Relaxed structures: C2/c Cu6Sn5(110) on P63/mmc BN(0001)

1 cell of Cu6Sn5(110) on 12 of BN(0001), with [1-10] along [5-4-10]; the film is strained by +4.3% and −2.4% in the plane and −0.4% along its normal. The learned potential PET-MAD placed the film on the substrate, for up to three pairs of terminations. DFT then relaxed up to 6 Å on each side of the interface, with the rest of the substrate held and the rest of the film rigid, and the same atoms of each slab alone.

The interface (72 B, 24 Cu, 72 N and 20 Sn atoms), relaxed in r2SCAN+rVV10:
188
Lattice="-1.2511 6.5011 0 -10.0092 0 0 0 0 44.8" pbc="T T F"
N -8.742 0.723 7.233
N -6.239 0.723 7.233
N -3.737 0.723 7.233
N -1.235 0.723 7.233
B -9.992 1.445 7.233
B -7.49 1.445 7.233
B -4.988 1.445 7.233
B -2.486 1.445 7.233
N -9.993 2.89 7.233
N -7.49 2.89 7.233
N -4.988 2.89 7.233
N -2.486 2.89 7.233
B -8.741 3.612 7.233
B -6.239 3.612 7.233
B -3.737 3.612 7.233
B -1.234 3.612 7.233
N -8.742 5.057 7.233
N -6.239 5.057 7.233
N -3.737 5.057 7.233
N -1.235 5.057 7.233
B -9.992 5.779 7.233
B -7.49 5.779 7.233
B -4.988 5.779 7.233
B -2.486 5.779 7.233
B -8.768 0.713 10.556
B -6.265 0.713 10.556
B -3.763 0.713 10.556
B -1.261 0.713 10.556
N -10.019 1.436 10.556
N -7.517 1.436 10.556
N -5.014 1.436 10.556
N -2.512 1.436 10.556
B -10.019 2.88 10.556
B -7.516 2.88 10.556
B -5.014 2.88 10.556
B -2.512 2.88 10.556
N -8.768 3.603 10.556
N -6.266 3.603 10.556
N -3.763 3.603 10.556
N -1.261 3.603 10.556
B -8.768 5.047 10.556
B -6.265 5.047 10.556
B -3.763 5.047 10.556
B -1.261 5.047 10.556
N -10.019 5.77 10.556
N -7.517 5.77 10.556
N -5.014 5.77 10.556
N -2.512 5.77 10.556
N -8.758 0.722 13.925
N -6.256 0.722 13.925
N -3.753 0.722 13.925
N -1.251 0.722 13.925
B -10.009 1.445 13.925
B -7.507 1.445 13.925
B -5.005 1.445 13.925
B -2.502 1.445 13.925
N -10.009 2.889 13.925
N -7.507 2.889 13.925
N -5.005 2.889 13.925
N -2.502 2.889 13.925
B -8.758 3.612 13.925
B -6.256 3.612 13.925
B -3.753 3.612 13.925
B -1.251 3.612 13.925
N -8.758 5.056 13.925
N -6.256 5.056 13.925
N -3.753 5.056 13.925
N -1.251 5.056 13.925
B -10.009 5.779 13.925
B -7.507 5.779 13.925
B -5.005 5.779 13.925
B -2.502 5.779 13.925
B -8.758 0.722 17.16
B -6.256 0.722 17.16
B -3.753 0.722 17.16
B -1.251 0.722 17.16
N -10.009 1.445 17.16
N -7.507 1.445 17.16
N -5.005 1.445 17.16
N -2.502 1.445 17.16
B -10.009 2.889 17.16
B -7.507 2.889 17.16
B -5.005 2.889 17.16
B -2.502 2.889 17.16
N -8.758 3.612 17.16
N -6.256 3.612 17.16
N -3.753 3.612 17.16
N -1.251 3.612 17.16
B -8.758 5.056 17.16
B -6.256 5.056 17.16
B -3.753 5.056 17.16
B -1.251 5.056 17.16
N -10.009 5.779 17.16
N -7.507 5.779 17.16
N -5.005 5.779 17.16
N -2.502 5.779 17.16
N -8.764 0.728 20.458
N -6.262 0.728 20.484
N -3.76 0.729 20.481
N -1.256 0.728 20.457
B -7.513 1.45 20.476
B -2.508 1.45 20.47
B -10.014 1.451 20.458
B -5.011 1.45 20.489
N -10.013 2.896 20.457
N -7.512 2.895 20.48
N -5.009 2.895 20.493
N -2.507 2.895 20.468
B -8.762 3.618 20.467
B -6.261 3.618 20.489
B -3.758 3.618 20.479
B -1.256 3.618 20.46
N -8.765 5.063 20.469
N -6.263 5.063 20.488
N -3.76 5.062 20.476
N -1.258 5.063 20.455
B -10.016 5.785 20.461
B -7.514 5.785 20.484
B -5.011 5.785 20.485
B -2.509 5.785 20.463
N -10.029 1.453 23.615
B -8.775 0.729 23.672
B -1.274 0.731 23.672
N -7.529 1.452 23.746
N -2.523 1.453 23.734
B -10.029 2.897 23.686
N -1.27 3.62 23.693
B -1.27 5.066 23.696
N -10.03 5.787 23.67
N -2.522 5.788 23.709
B -6.278 0.731 23.796
B -3.775 0.731 23.788
N -5.025 1.452 23.834
B -7.525 2.893 23.8
B -2.509 2.892 23.802
N -8.779 3.621 23.775
B -8.78 5.07 23.755
B -6.279 5.065 23.817
B -3.773 5.079 23.825
N -7.528 5.788 23.782
N -5.027 5.787 23.771
B -5.034 2.892 23.899
N -6.277 3.619 23.853
N -3.767 3.622 23.963
Cu -3.645 3.591 26.243
Cu -8.995 3.557 26.632
Sn -9.842 1.146 26.757
Sn -1.439 4.249 27.298
Sn -4.67 5.75 27.303
Cu -2.364 1.726 27.472
Cu -7.435 1.73 27.595
Cu -9.367 5.81 27.601
Sn -4.985 2.453 28.077
Cu -7.135 6.487 28.564
Cu -2.284 6.439 28.72
Sn -7.988 3.986 28.934
Cu -3.464 0.6 29.564
Cu -5.559 4.701 29.669
Sn -8.567 0.763 29.799
Cu -10.65 4.747 29.816
Sn -1.514 2.321 29.978
Cu -4.249 2.747 30.714
Sn -3.168 5.182 30.82
Cu -9.204 3.014 31.12
Sn -5.488 0.384 31.219
Sn -6.575 3.635 31.883
Cu -2.828 0.996 32.007
Cu -7.831 1.205 32.318
Sn -10.171 5.28 32.359
Sn -0.581 1.717 33.215
Sn -3.542 3.2 33.341
Cu -2.644 5.745 33.396
Cu -7.734 5.769 33.431
Cu -8.614 3.403 33.568
Sn -3.999 0.023 34.15
Cu -6.149 4.044 34.513
Cu -1.137 4.096 34.62
Sn -7.077 1.52 34.836
Cu -3.764 4.634 35.507
Cu -4.635 2.239 35.573
Cu -9.675 2.291 35.67
Sn -8.483 4.645 35.956
Sn -1.968 6.384 36.096
Cu -3.413 0.228 36.71
Cu -8.289 0.374 36.744
Sn -2.19 2.647 36.659
Sn -5.739 4.25 37.28
Sn -5.838 0.98 37.641

The strained slab of C2/c Cu6Sn5(110) alone (24 Cu and 20 Sn atoms), relaxed in r2SCAN+rVV10:
44
Lattice="-1.2511 6.5011 0 -10.0092 0 0 0 0 25.6" pbc="T T F"
Sn -9.878 1.098 7.251
Cu -3.74 3.7 7.34
Cu -9.015 3.51 7.428
Sn -1.41 4.251 7.926
Sn -4.853 5.912 7.94
Cu -2.364 1.759 8.218
Cu -7.525 1.701 8.339
Cu -9.434 5.809 8.382
Sn -5.105 2.413 8.946
Cu -7.21 6.469 9.347
Cu -2.285 6.442 9.359
Sn -8.011 3.977 9.702
Cu -3.472 0.592 10.301
Cu -5.583 4.726 10.416
Sn -8.635 0.767 10.539
Cu -10.698 4.74 10.531
Sn -1.536 2.308 10.707
Cu -4.262 2.756 11.49
Sn -3.177 5.196 11.529
Cu -9.24 3.007 11.865
Sn -5.502 0.393 11.98
Sn -6.602 3.622 12.623
Cu -2.855 0.983 12.747
Cu -7.858 1.192 13.057
Sn -10.198 5.267 13.098
Sn -0.608 1.704 13.954
Sn -3.569 3.187 14.081
Cu -2.671 5.731 14.135
Cu -7.761 5.756 14.171
Cu -8.642 3.39 14.307
Sn -4.026 0.01 14.889
Cu -6.176 4.031 15.253
Cu -1.165 4.083 15.359
Sn -7.104 1.507 15.576
Cu -3.791 4.621 16.247
Cu -4.662 2.225 16.313
Cu -9.702 2.278 16.41
Sn -8.51 4.632 16.695
Sn -1.995 6.371 16.835
Cu -3.441 0.215 17.449
Sn -2.217 2.634 17.398
Cu -8.316 0.361 17.483
Sn -5.766 4.237 18.02
Sn -5.865 0.967 18.38

The interface (72 B, 24 Cu, 72 N and 20 Sn atoms), relaxed in r2SCAN+rVV10:
188
Lattice="-1.2511 6.5011 0 -10.0092 0 0 0 0 44.8" pbc="T T F"
N -8.742 0.723 7.185
N -6.239 0.723 7.185
N -3.737 0.723 7.185
N -1.235 0.723 7.185
B -9.992 1.445 7.185
B -7.49 1.445 7.185
B -4.988 1.445 7.185
B -2.486 1.445 7.185
N -9.993 2.89 7.185
N -7.49 2.89 7.185
N -4.988 2.89 7.185
N -2.486 2.89 7.185
B -8.741 3.612 7.185
B -6.239 3.612 7.185
B -3.737 3.612 7.185
B -1.234 3.612 7.185
N -8.742 5.057 7.185
N -6.239 5.057 7.185
N -3.737 5.057 7.185
N -1.235 5.057 7.185
B -9.992 5.779 7.185
B -7.49 5.779 7.185
B -4.988 5.779 7.185
B -2.486 5.779 7.185
B -8.768 0.713 10.508
B -6.265 0.713 10.508
B -3.763 0.713 10.508
B -1.261 0.713 10.508
N -10.019 1.436 10.508
N -7.517 1.436 10.508
N -5.014 1.436 10.508
N -2.512 1.436 10.508
B -10.019 2.88 10.508
B -7.516 2.88 10.508
B -5.014 2.88 10.508
B -2.512 2.88 10.508
N -8.768 3.603 10.508
N -6.266 3.603 10.508
N -3.763 3.603 10.508
N -1.261 3.603 10.508
B -8.768 5.047 10.508
B -6.265 5.047 10.508
B -3.763 5.047 10.508
B -1.261 5.047 10.508
N -10.019 5.77 10.508
N -7.517 5.77 10.508
N -5.014 5.77 10.508
N -2.512 5.77 10.508
N -8.758 0.722 13.877
N -6.256 0.722 13.877
N -3.753 0.722 13.877
N -1.251 0.722 13.877
B -10.009 1.445 13.877
B -7.507 1.445 13.877
B -5.005 1.445 13.877
B -2.502 1.445 13.877
N -10.009 2.889 13.877
N -7.507 2.889 13.877
N -5.005 2.889 13.877
N -2.502 2.889 13.877
B -8.758 3.612 13.877
B -6.256 3.612 13.877
B -3.753 3.612 13.877
B -1.251 3.612 13.877
N -8.758 5.056 13.877
N -6.256 5.056 13.877
N -3.753 5.056 13.877
N -1.251 5.056 13.877
B -10.009 5.779 13.877
B -7.507 5.779 13.877
B -5.005 5.779 13.877
B -2.502 5.779 13.877
B -8.758 0.722 17.113
B -6.256 0.722 17.113
B -3.753 0.722 17.113
B -1.251 0.722 17.113
N -10.009 1.445 17.113
N -7.507 1.445 17.113
N -5.005 1.445 17.113
N -2.502 1.445 17.113
B -10.009 2.889 17.113
B -7.507 2.889 17.113
B -5.005 2.889 17.113
B -2.502 2.889 17.113
N -8.758 3.612 17.113
N -6.256 3.612 17.113
N -3.753 3.612 17.113
N -1.251 3.612 17.113
B -8.758 5.056 17.113
B -6.256 5.056 17.113
B -3.753 5.056 17.113
B -1.251 5.056 17.113
N -10.009 5.779 17.113
N -7.507 5.779 17.113
N -5.005 5.779 17.113
N -2.502 5.779 17.113
N -8.758 0.727 20.431
N -6.256 0.727 20.415
N -3.753 0.727 20.424
N -1.251 0.726 20.441
B -10.009 1.449 20.439
B -7.507 1.449 20.422
B -5.005 1.449 20.42
B -2.502 1.449 20.436
N -10.01 2.894 20.439
N -7.507 2.894 20.421
N -5.005 2.894 20.421
N -2.503 2.894 20.441
B -8.758 3.616 20.428
B -6.256 3.617 20.419
B -3.754 3.616 20.43
B -1.251 3.616 20.442
N -8.758 5.061 20.424
N -6.256 5.061 20.416
N -3.753 5.061 20.433
N -1.251 5.06 20.441
B -10.009 5.783 20.433
B -7.507 5.783 20.417
B -5.005 5.783 20.424
B -2.502 5.783 20.439
B -6.275 0.727 23.647
N -5.019 1.451 23.61
B -8.774 0.728 23.738
B -3.763 0.728 23.654
N -7.522 1.45 23.693
N -2.515 1.451 23.719
B -7.524 2.895 23.693
B -5.025 2.894 23.688
N -8.772 3.617 23.73
N -6.271 3.618 23.655
B -8.774 5.061 23.713
B -6.271 5.063 23.658
N -10.025 5.785 23.725
N -7.522 5.785 23.662
N -5.018 5.785 23.658
B -1.264 0.727 23.765
N -10.024 1.45 23.776
B -10.022 2.894 23.779
B -2.511 2.892 23.787
N -3.772 3.615 23.809
N -1.265 3.618 23.804
B -3.769 5.068 23.76
B -1.266 5.063 23.781
N -2.519 5.784 23.778
Cu -3.902 3.393 26.573
Sn -4.626 0.949 26.737
Sn -6.426 3.943 27.288
Sn -9.342 5.378 27.271
Cu -7.142 1.436 27.518
Cu -2.208 1.543 27.559
Cu -4.272 5.588 27.617
Sn -9.693 2.279 28.018
Cu -1.962 6.293 28.545
Cu -7.044 6.18 28.703
Sn -2.839 3.776 28.875
Cu -8.302 0.361 29.513
Cu -10.409 4.47 29.624
Sn -3.35 0.552 29.773
Cu -5.443 4.508 29.788
Sn -6.345 2.086 29.983
Cu -9.094 2.515 30.709
Sn -8.004 4.942 30.779
Cu -4.007 2.791 31.092
Sn -0.306 0.159 31.187
Sn -1.405 3.389 31.856
Cu -7.668 0.75 31.98
Cu -2.661 0.958 32.291
Sn -5.002 5.033 32.332
Sn -5.394 1.492 33.141
Sn -8.372 2.942 33.28
Cu -7.468 5.542 33.373
Cu -2.575 5.535 33.422
Cu -3.433 3.17 33.563
Sn -10.117 6.329 34.146
Cu -0.995 3.827 34.497
Cu -6.033 3.803 34.561
Sn -1.872 1.298 34.802
Cu -8.652 4.443 35.315
Cu -9.434 2.029 35.566
Cu -4.52 2.063 35.647
Sn -3.373 4.422 35.952
Sn -6.753 6.155 36.063
Cu -8.214 0.038 36.744
Cu -3.081 0.197 36.736
Sn -6.991 2.464 36.752
Sn -10.632 3.982 37.27
Sn -0.64 0.762 37.629
Cu -8.112 4.61 37.678

The strained slab of C2/c Cu6Sn5(110) alone (24 Cu and 20 Sn atoms), relaxed in r2SCAN+rVV10:
44
Lattice="-1.2511 6.5011 0 -10.0092 0 0 0 0 25.6" pbc="T T F"
Sn -4.637 0.841 7.211
Cu -4.001 3.29 7.451
Sn -6.481 3.918 8.014
Sn -9.331 5.38 7.975
Cu -7.115 1.408 8.242
Cu -2.271 1.516 8.276
Cu -4.34 5.562 8.373
Sn -9.715 2.261 8.788
Cu -2.003 6.301 9.31
Cu -6.972 6.19 9.389
Sn -2.821 3.777 9.633
Cu -8.3 0.352 10.229
Cu -10.398 4.466 10.347
Sn -3.349 0.551 10.491
Cu -5.448 4.485 10.514
Sn -6.332 2.057 10.701
Cu -9.079 2.513 11.443
Sn -7.989 4.943 11.479
Cu -4.005 2.782 11.819
Sn -0.286 0.159 11.923
Sn -1.395 3.378 12.578
Cu -7.657 0.74 12.702
Cu -2.651 0.948 13.012
Sn -4.991 5.023 13.053
Sn -5.384 1.482 13.863
Sn -8.361 2.932 14.002
Cu -7.458 5.532 14.095
Cu -2.564 5.525 14.144
Cu -3.422 3.16 14.285
Sn -10.107 6.319 14.868
Cu -0.985 3.817 15.219
Cu -6.022 3.793 15.283
Sn -1.862 1.288 15.524
Cu -8.642 4.433 16.037
Cu -9.424 2.019 16.288
Cu -4.51 2.053 16.369
Sn -3.362 4.412 16.674
Sn -6.742 6.145 16.785
Cu -8.204 0.028 17.466
Cu -3.071 0.187 17.457
Sn -6.981 2.454 17.474
Sn -10.621 3.972 17.992
Sn -0.63 0.752 18.351
Cu -8.101 4.6 18.4

The interface (72 B, 24 Cu, 72 N and 20 Sn atoms), relaxed in r2SCAN+rVV10:
188
Lattice="-1.2511 6.5011 0 -10.0092 0 0 0 0 44.8" pbc="T T F"
N -8.742 0.723 7.09
N -6.239 0.723 7.09
N -3.737 0.723 7.09
N -1.235 0.723 7.09
B -9.992 1.445 7.09
B -7.49 1.445 7.09
B -4.988 1.445 7.09
B -2.486 1.445 7.09
N -9.993 2.89 7.09
N -7.49 2.89 7.09
N -4.988 2.89 7.09
N -2.486 2.89 7.09
B -8.741 3.612 7.09
B -6.239 3.612 7.09
B -3.737 3.612 7.09
B -1.234 3.612 7.09
N -8.742 5.057 7.09
N -6.239 5.057 7.09
N -3.737 5.057 7.09
N -1.235 5.057 7.09
B -9.992 5.779 7.09
B -7.49 5.779 7.09
B -4.988 5.779 7.09
B -2.486 5.779 7.09
B -8.768 0.713 10.413
B -6.265 0.713 10.413
B -3.763 0.713 10.413
B -1.261 0.713 10.413
N -10.019 1.436 10.413
N -7.517 1.436 10.413
N -5.014 1.436 10.413
N -2.512 1.436 10.413
B -10.019 2.88 10.413
B -7.516 2.88 10.413
B -5.014 2.88 10.413
B -2.512 2.88 10.413
N -8.768 3.603 10.413
N -6.266 3.603 10.413
N -3.763 3.603 10.413
N -1.261 3.603 10.413
B -8.768 5.047 10.413
B -6.265 5.047 10.413
B -3.763 5.047 10.413
B -1.261 5.047 10.413
N -10.019 5.77 10.413
N -7.517 5.77 10.413
N -5.014 5.77 10.413
N -2.512 5.77 10.413
N -8.758 0.722 13.782
N -6.256 0.722 13.782
N -3.753 0.722 13.782
N -1.251 0.722 13.782
B -10.009 1.445 13.782
B -7.507 1.445 13.782
B -5.005 1.445 13.782
B -2.502 1.445 13.782
N -10.009 2.889 13.782
N -7.507 2.889 13.782
N -5.005 2.889 13.782
N -2.502 2.889 13.782
B -8.758 3.612 13.782
B -6.256 3.612 13.782
B -3.753 3.612 13.782
B -1.251 3.612 13.782
N -8.758 5.056 13.782
N -6.256 5.056 13.782
N -3.753 5.056 13.782
N -1.251 5.056 13.782
B -10.009 5.779 13.782
B -7.507 5.779 13.782
B -5.005 5.779 13.782
B -2.502 5.779 13.782
B -8.758 0.722 17.017
B -6.256 0.722 17.017
B -3.753 0.722 17.017
B -1.251 0.722 17.017
N -10.009 1.445 17.017
N -7.507 1.445 17.017
N -5.005 1.445 17.017
N -2.502 1.445 17.017
B -10.009 2.889 17.017
B -7.507 2.889 17.017
B -5.005 2.889 17.017
B -2.502 2.889 17.017
N -8.758 3.612 17.017
N -6.256 3.612 17.017
N -3.753 3.612 17.017
N -1.251 3.612 17.017
B -8.758 5.056 17.017
B -6.256 5.056 17.017
B -3.753 5.056 17.017
B -1.251 5.056 17.017
N -10.009 5.779 17.017
N -7.507 5.779 17.017
N -5.005 5.779 17.017
N -2.502 5.779 17.017
N -8.745 0.718 20.346
N -3.739 0.719 20.341
N -1.238 0.72 20.326
B -9.996 1.442 20.335
B -2.489 1.443 20.331
N -9.995 2.886 20.337
N -4.991 2.887 20.349
N -2.488 2.888 20.328
B -8.744 3.608 20.35
B -3.74 3.609 20.336
B -1.237 3.609 20.33
N -3.74 5.054 20.332
N -1.238 5.054 20.33
B -9.995 5.775 20.342
B -4.991 5.776 20.343
B -2.489 5.776 20.328
N -6.242 0.719 20.36
B -7.493 1.44 20.356
B -4.99 1.442 20.351
N -7.493 2.885 20.358
B -6.243 3.608 20.356
N -8.744 5.053 20.353
N -6.242 5.052 20.356
B -7.493 5.776 20.358
N -2.469 5.773 23.527
B -3.722 0.717 23.645
B -1.22 0.719 23.566
N -9.977 1.438 23.61
N -2.471 1.439 23.583
B -9.977 2.884 23.632
B -2.472 2.883 23.579
N -3.723 3.607 23.604
N -1.219 3.605 23.571
B -1.215 5.049 23.572
B -3.725 5.051 23.583
N -9.976 5.772 23.646
N -4.973 5.773 23.645
B -8.725 0.716 23.662
B -6.223 0.717 23.729
N -7.476 1.439 23.721
N -4.972 1.44 23.703
B -7.476 2.884 23.73
B -4.973 2.884 23.684
N -8.728 3.606 23.703
N -6.223 3.605 23.731
B -8.725 5.05 23.704
B -6.223 5.051 23.712
N -7.474 5.773 23.736
Sn -2.608 5.201 26.707
Sn -1.236 1.885 27.059
Cu -10.166 4.341 27.514
Cu -5.017 4.492 27.525
Sn -7.688 0.245 27.57
Sn -7.443 3.991 28.138
Sn -4 2.225 28.264
Cu -6.398 6.371 28.567
Cu -9.2 2.252 28.731
Cu -1.337 6.363 28.696
Sn -3.813 5.635 29.446
Cu -6.632 1.666 29.605
Cu -1.619 1.641 29.746
Sn -10.711 4.127 30.062
Cu -4.109 1.021 30.659
Cu -8.119 3.347 30.845
Cu -3.193 3.366 30.79
Sn -9.019 0.798 30.912
Sn -7.322 5.816 31.001
Sn -5.64 2.882 31.857
Cu -4.552 5.32 31.935
Cu -9.554 5.088 32.227
Sn -2.04 1.216 32.35
Sn -2.181 4.476 32.994
Cu -4.658 0.627 33.124
Cu -9.706 0.373 33.478
Sn -8.614 2.803 33.462
Sn -8.219 6.407 34.27
Sn -5.321 4.874 34.434
Cu -6.118 2.334 34.468
Cu -1.008 2.332 34.557
Cu -10.168 4.719 34.674
Sn -3.438 1.593 35.292
Cu -7.714 4.037 35.625
Cu -2.624 4.075 35.66
Sn -0.528 0.031 36.044
Cu -4.89 3.438 36.583
Cu -4.213 5.823 36.643
Cu -9.066 5.877 36.771
Sn -10.301 3.519 37.025
Sn -6.842 1.863 37.112
Cu -4.425 1.137 37.586
Cu -9.19 1.337 37.655
Sn -6.591 5.229 37.748

The strained slab of C2/c Cu6Sn5(110) alone (24 Cu and 20 Sn atoms), relaxed in r2SCAN+rVV10:
44
Lattice="-1.2511 6.5011 0 -10.0092 0 0 0 0 25.6" pbc="T T F"
Sn -2.635 5.246 7.212
Sn -1.248 1.903 7.646
Cu -10.206 4.352 8.146
Sn -7.7 0.244 8.247
Cu -5.024 4.498 8.157
Sn -7.446 4.003 8.823
Sn -3.991 2.254 8.916
Cu -6.394 6.385 9.212
Cu -1.366 6.368 9.277
Cu -9.229 2.27 9.353
Sn -3.796 5.633 10.044
Cu -6.628 1.675 10.253
Cu -1.618 1.653 10.36
Sn -10.724 4.146 10.694
Cu -4.102 1.021 11.287
Cu -3.195 3.376 11.424
Sn -9.04 0.8 11.52
Cu -8.133 3.35 11.483
Sn -7.327 5.821 11.639
Sn -5.641 2.893 12.488
Cu -4.559 5.335 12.55
Cu -9.56 5.106 12.853
Sn -2.047 1.233 12.977
Sn -2.188 4.494 13.62
Cu -4.665 0.645 13.751
Cu -9.712 0.391 14.105
Sn -8.621 2.821 14.089
Sn -8.225 6.425 14.896
Cu -6.124 2.352 15.094
Sn -5.328 4.892 15.06
Cu -1.014 2.35 15.183
Cu -10.175 4.737 15.301
Sn -3.445 1.611 15.919
Cu -7.72 4.054 16.252
Cu -2.63 4.093 16.287
Sn -0.535 0.049 16.671
Cu -4.896 3.456 17.21
Cu -4.22 5.841 17.269
Cu -9.072 5.895 17.397
Sn -6.848 1.881 17.739
Sn -10.307 3.537 17.651
Cu -4.432 1.154 18.212
Cu -9.197 1.355 18.281
Sn -6.597 5.247 18.375
